Relaxed structures: ZnIn2SnSb4

The Zn and Sn atoms of ZnIn2SnSb4 were arranged in different patterns on the sites that they share. All patterns used one cell of 16 atoms with 4 of these sites, and the atoms and the lattice relaxed.

ZnIn2SnSb4 (Fmm2), relaxed in r2SCAN (VASP):
{"group": "Fmm2", "cell": {"a": 9.101, "b": 9.107, "c": 12.893}, "sites": [["In", "8b", 0.25, 0.25, 0.25], ["Sb", "8c", 0, 0.2377, 0.1202], ["Sb", "8d", 0.2378, 0, 0.8799], ["Sn", "4a", 0, 0, 0.5001], ["Zn", "4a", 0, 0, 0.9998]]}

ZnIn2SnSb4 (Fmm2), relaxed in PBEsol (VASP):
{"group": "Fmm2", "cell": {"a": 9.049, "b": 9.059, "c": 12.827}, "sites": [["In", "8b", 0.25, 0.25, 0.25], ["Sb", "8c", 0, 0.2369, 0.12], ["Sb", "8d", 0.2366, 0, 0.8799], ["Sn", "4a", 0, 0, 0.4999], ["Zn", "4a", 0, 0, 0.0002]]}

ZnIn2SnSb4 (Fmm2), relaxed in SOGGA (VASP):
{"group": "Fmm2", "cell": {"a": 9.012, "b": 9.021, "c": 12.776}, "sites": [["In", "8b", 0.25, 0.25, 0.25], ["Sb", "8c", 0, 0.2368, 0.1199], ["Sb", "8d", 0.2364, 0, 0.88], ["Sn", "4a", 0, 0, 0.4999], ["Zn", "4a", 0, 0, 0.0002]]}

ZnIn2SnSb4 (Pmm2), relaxed in r2SCAN (VASP):
{"group": "Pmm2", "cell": {"a": 4.559, "b": 9.138, "c": 6.435}, "sites": [["In", "2h", 0.5, 0.2378, 0.4984], ["Sb", "1c", 0.5, 0, 0.2243], ["Sb", "1d", 0.5, 0.5, 0.2546], ["Sb", "2g", 0, 0.2325, 0.7602], ["Sn", "1b", 0, 0.5, 0.983], ["Zn", "1a", 0, 0, 0.0209]]}

ZnIn2SnSb4 (Pmm2), relaxed in PBEsol (VASP):
{"group": "Pmm2", "cell": {"a": 4.526, "b": 9.088, "c": 6.404}, "sites": [["In", "2h", 0.5, 0.2379, 0.4982], ["Sb", "1c", 0.5, 0, 0.2235], ["Sb", "1d", 0.5, 0.5, 0.2563], ["Sb", "2g", 0, 0.2309, 0.7607], ["Sn", "1b", 0, 0.5, 0.9831], ["Zn", "1a", 0, 0, 0.0194]]}

ZnIn2SnSb4 (Pmm2), relaxed in SOGGA (VASP):
{"group": "Pmm2", "cell": {"a": 4.509, "b": 9.052, "c": 6.375}, "sites": [["In", "2h", 0.5, 0.238, 0.4982], ["Sb", "1c", 0.5, 0, 0.2232], ["Sb", "1d", 0.5, 0.5, 0.2561], ["Sb", "2g", 0, 0.2303, 0.761], ["Sn", "1b", 0, 0.5, 0.9824], ["Zn", "1a", 0, 0, 0.0198]]}

ZnIn2SnSb4 (Amm2), relaxed in r2SCAN (VASP):
{"group": "Amm2", "cell": {"a": 4.552, "b": 9.123, "c": 12.859}, "sites": [["In", "4e", 0.5, 0.2316, 0.2497], ["Sb", "2b", 0.5, 0, 0.109], ["Sb", "2b", 0.5, 0, 0.6307], ["Sb", "4d", 0, 0.2325, 0.8794], ["Sn", "2a", 0, 0, 0.4934], ["Zn", "2a", 0, 0, 0.0086]]}

ZnIn2SnSb4 (Amm2), relaxed in PBEsol (VASP):
{"group": "Amm2", "cell": {"a": 4.531, "b": 9.064, "c": 12.766}, "sites": [["In", "4e", 0.5, 0.2307, 0.2498], ["Sb", "2b", 0.5, 0, 0.1076], ["Sb", "2b", 0.5, 0, 0.632], ["Sb", "4d", 0, 0.2314, 0.8793], ["Sn", "2a", 0, 0, 0.494], ["Zn", "2a", 0, 0, 0.0081]]}

ZnIn2SnSb4 (Amm2), relaxed in SOGGA (VASP):
{"group": "Amm2", "cell": {"a": 4.514, "b": 9.02, "c": 12.712}, "sites": [["In", "4e", 0.5, 0.2308, 0.2499], ["Sb", "2b", 0.5, 0, 0.1075], ["Sb", "2b", 0.5, 0, 0.6319], ["Sb", "4d", 0, 0.2307, 0.8793], ["Sn", "2a", 0, 0, 0.4936], ["Zn", "2a", 0, 0, 0.0086]]}
